Relaxed surfaces of InSnO2 (R-3m)

Miller indices refer to the conventional cell with roughly a = 3.3 Å, c = 20.5 Å. A slab's termination, or an adsorbate's site, needn't be the most stable one. Unless it was free, the lattice is the bulk crystal's, which may come from another functional.

A (01-15) slab (14 In, 28 O and 14 Sn atoms), relaxed in r2SCAN+rVV10:
56
Lattice="6.5331 0 0 1.6333 8.2444 0 0 0 30.5845" pbc="T T F"
In 1.619 7.832 6.821
O 3.168 5.895 7.515
O 6.631 5.902 7.515
Sn 4.9 4.623 7.599
Sn 1.631 4.417 7.804
O 1.631 8.033 9.13
O 4.901 8.081 9.476
O 4.9 5.222 9.614
In 3.273 6.761 9.56
In 6.526 6.757 9.568
O 1.631 5.205 9.718
Sn 3.269 1.761 10.387
Sn 6.53 1.74 10.628
O 3.266 6.444 11.696
O 6.531 6.422 11.702
In 1.639 4.984 11.843
In 4.893 4.978 11.8
O 6.528 3.538 11.974
O 3.27 3.565 11.99
Sn 1.653 0.127 12.926
Sn 4.878 0.123 12.935
O 1.626 4.838 14.015
O 4.908 4.837 13.992
In 3.271 3.395 14.134
In 6.528 3.397 14.15
O 4.902 1.947 14.283
O 1.631 1.957 14.27
Sn 1.633 6.704 15.292
Sn 4.9 6.704 15.292
O 3.264 3.217 16.302
O 6.536 3.207 16.314
In 1.638 1.767 16.435
In 4.895 1.769 16.451
O 3.259 0.327 16.592
O 6.541 0.326 16.569
Sn 3.289 5.041 17.649
Sn 6.513 5.037 17.658
O 1.638 1.626 18.611
O 4.896 1.599 18.595
In 6.528 0.18 18.742
In 3.273 0.186 18.785
O 3.269 6.986 18.882
O 6.533 6.965 18.889
Sn 1.636 3.424 19.957
Sn 4.897 3.403 20.198
O 1.635 8.204 20.866
In 6.527 6.648 21.024
In 3.273 6.652 21.017
O 4.899 8.187 20.97
O 4.898 5.328 21.109
O 1.636 5.375 21.455
Sn 6.535 0.747 22.78
Sn 3.266 0.541 22.986
O 3.169 7.507 23.069
O 6.632 7.514 23.069
In 1.647 5.576 23.764

A (10-11) slab (12 In, 24 O and 12 Sn atoms), relaxed in r2SCAN+rVV10:
48
Lattice="3.2665 0 0 0 13.6571 0 0 0 31.1508" pbc="T T F"
In 0 13.362 6.958
Sn 0 3.244 8.157
O 1.633 12.538 8.253
Sn 1.633 10.193 8.553
O 0 1.261 8.741
O 1.633 7.99 9.003
In 1.633 0.291 9.861
In 0 7.216 10.044
O 0 3.956 10.135
O 0 13.082 10.995
O 1.633 6.175 11.109
Sn 0 10.793 11.319
O 1.633 1.784 11.52
Sn 1.633 4.012 11.482
O 0 8.524 11.766
In 0 0.814 12.662
In 1.633 7.594 12.852
O 1.633 13.509 13.737
O 0 6.655 13.937
Sn 1.633 11.233 14.139
Sn 0 4.377 14.198
O 0 2.111 14.417
O 1.633 8.967 14.549
In 1.633 1.14 15.498
In 0 8.032 15.652
O 0 0.205 16.602
O 1.633 7.061 16.734
Sn 1.633 4.795 16.953
Sn 0 11.596 17.012
O 1.633 2.517 17.214
O 0 9.321 17.414
In 0 1.579 18.299
In 1.633 8.359 18.489
O 1.633 0.649 19.384
O 0 7.389 19.63
Sn 0 5.16 19.669
Sn 1.633 12.036 19.832
O 0 2.998 20.041
O 1.633 9.748 20.156
O 1.633 5.217 21.016
In 1.633 1.956 21.106
In 0 8.881 21.29
O 0 1.182 22.148
O 1.633 7.911 22.41
Sn 0 12.637 22.598
O 0 10.292 22.898
Sn 1.633 5.928 22.993
In 1.633 9.468 24.193

A (20-25) slab (16 In, 32 O and 16 Sn atoms), relaxed in r2SCAN+rVV10:
64
Lattice="6.5331 0 0 -1.6333 14.3244 0 0 0 25.0251" pbc="T T F"
In 3.266 13.115 7.539
In -0.001 13.02 7.595
Sn -0.003 9.448 7.696
O 3.267 6.667 8.046
Sn 1.645 2.494 8.185
Sn 4.886 2.522 8.204
O 0 7.466 8.222
O 1.633 0.651 9.111
O 4.898 0.675 9.121
O 1.65 12.529 9.119
O 4.881 12.532 9.12
In 1.676 6.674 9.283
In 4.86 6.671 9.284
Sn 1.744 10.488 9.892
Sn 4.788 10.491 9.895
O 1.647 3.546 10.028
O 4.885 3.574 10.051
In 1.639 14.246 10.375
In 4.892 14.251 10.374
O 0.002 5.871 10.464
O 3.273 5.86 10.715
O 1.658 8.247 10.782
O 4.879 8.248 10.781
Sn 0.007 3.872 11.282
Sn 3.258 3.863 11.322
O -0.026 1.74 11.713
O 3.29 1.741 11.721
O -0.001 13.62 11.656
O 3.265 13.618 11.684
In -0.001 7.583 11.969
In 3.27 7.577 12.032
Sn 0 11.405 12.45
Sn 3.267 11.478 12.575
In 1.63 0.982 12.993
In 4.9 0.976 13.056
O 1.609 6.818 13.304
O 4.925 6.818 13.312
O 0.001 9.265 13.342
O 3.267 9.263 13.369
Sn 1.642 4.696 13.703
Sn 4.892 4.687 13.743
O 0.021 0.311 14.244
O 3.242 0.312 14.243
O 1.627 2.699 14.311
O 4.898 2.688 14.561
In 1.628 8.637 14.65
In 4.907 8.632 14.651
O 0.015 4.985 14.974
O 3.252 5.012 14.997
Sn 1.523 12.396 15.133
Sn 5.012 12.392 15.13
In 0.04 1.888 15.741
In 3.224 1.884 15.742
O 0.002 7.884 15.904
O 3.266 7.908 15.914
O 1.616 10.354 15.907
O 4.919 10.352 15.905
O 4.9 1.093 16.803
Sn 0.014 6.037 16.821
Sn 3.254 6.065 16.84
O 1.633 1.892 16.979
Sn 3.269 13.435 17.33
In 3.268 9.863 17.431
In 0.001 9.768 17.486

A (02-21) slab (16 In, 32 O and 16 Sn atoms), relaxed in r2SCAN+rVV10:
64
Lattice="3.2665 0 0 0 27.1182 0 0 0 25.6282" pbc="T T F"
In 0 27.101 6.941
Sn 0 9.94 7.573
O 0 7.883 7.689
O 1.633 21.362 7.802
Sn 1.633 23.569 7.873
O 1.633 25.912 7.935
In 0 20.346 8.645
In 1.633 6.906 8.653
O 0 0.975 9.044
Sn 0 3.153 9.05
O 1.633 14.416 9.29
Sn 1.633 16.623 9.324
O 0 5.719 9.393
O 1.633 19.097 9.416
O 0 10.148 9.681
In 1.633 26.886 9.843
In 0 13.419 10.142
O 1.633 7.817 10.619
O 0 21.22 10.629
Sn 0 23.485 10.677
O 0 25.753 10.762
Sn 1.633 9.992 11.016
O 1.633 12.18 10.952
In 0 6.555 11.415
In 1.633 20.004 11.404
O 1.633 0.803 11.809
Sn 1.633 3.064 11.813
O 0 14.299 12.111
O 1.633 5.358 12.197
Sn 0 16.604 12.151
O 0 18.858 12.285
In 0 26.754 12.671
In 1.633 13.137 12.957
O 1.633 21.032 13.344
O 0 7.415 13.431
Sn 1.633 23.286 13.478
O 1.633 25.591 13.517
Sn 0 9.708 13.815
O 0 11.97 13.82
In 1.633 6.217 14.213
In 0 19.886 14.224
Sn 0 2.78 14.612
O 0 0.592 14.676
O 1.633 14.137 14.866
O 0 4.956 15.009
Sn 1.633 16.405 14.951
O 1.633 18.67 14.999
In 1.633 26.472 15.486
In 0 13.004 15.785
O 1.633 2.625 15.947
O 1.633 7.053 16.235
O 0 20.793 16.212
Sn 0 23.267 16.304
O 0 25.475 16.338
Sn 1.633 9.62 16.578
O 1.633 11.797 16.584
In 0 5.866 16.975
In 1.633 19.544 16.983
O 0 13.979 17.693
Sn 0 16.321 17.755
O 0 18.529 17.826
O 1.633 4.889 17.939
Sn 1.633 2.832 18.055
In 1.633 12.789 18.687

A (02-21) slab (8 In, 16 O and 8 Sn atoms), relaxed in r2SCAN+rVV10 with the first 12 atoms held:
32
Lattice="3.2665 0 0 -1.6333 13.5591 0 0 0 25.0814" pbc="T T F"
In 0 6.484 10.856
O 1.633 0.768 11.403
Sn 1.633 3.045 11.562
O 1.633 5.323 11.721
In 1.633 13.166 12.267
O 0 7.45 12.814
Sn 0 9.727 12.973
O 0 12.004 13.132
In 1.633 6.288 13.678
O 0 0.572 14.225
Sn 0 2.849 14.384
O 0 5.126 14.543
Sn 0 9.757 6.836
O 0 7.709 7.079
In 1.633 6.776 8.086
O 0 0.859 8.613
Sn 0 3.03 8.737
O 0 5.61 8.868
O 0 10.086 8.935
In 0 13.399 9.451
O 1.633 7.749 10.019
Sn 1.633 9.956 10.27
O 1.633 12.16 10.254
In 0 12.993 15.121
O 1.633 7.217 15.685
Sn 1.633 9.579 15.788
O 1.633 11.814 15.927
In 0 5.984 16.501
O 1.633 0.421 17.053
Sn 1.633 2.739 17.178
O 1.633 4.962 17.328
In 1.633 12.764 17.999
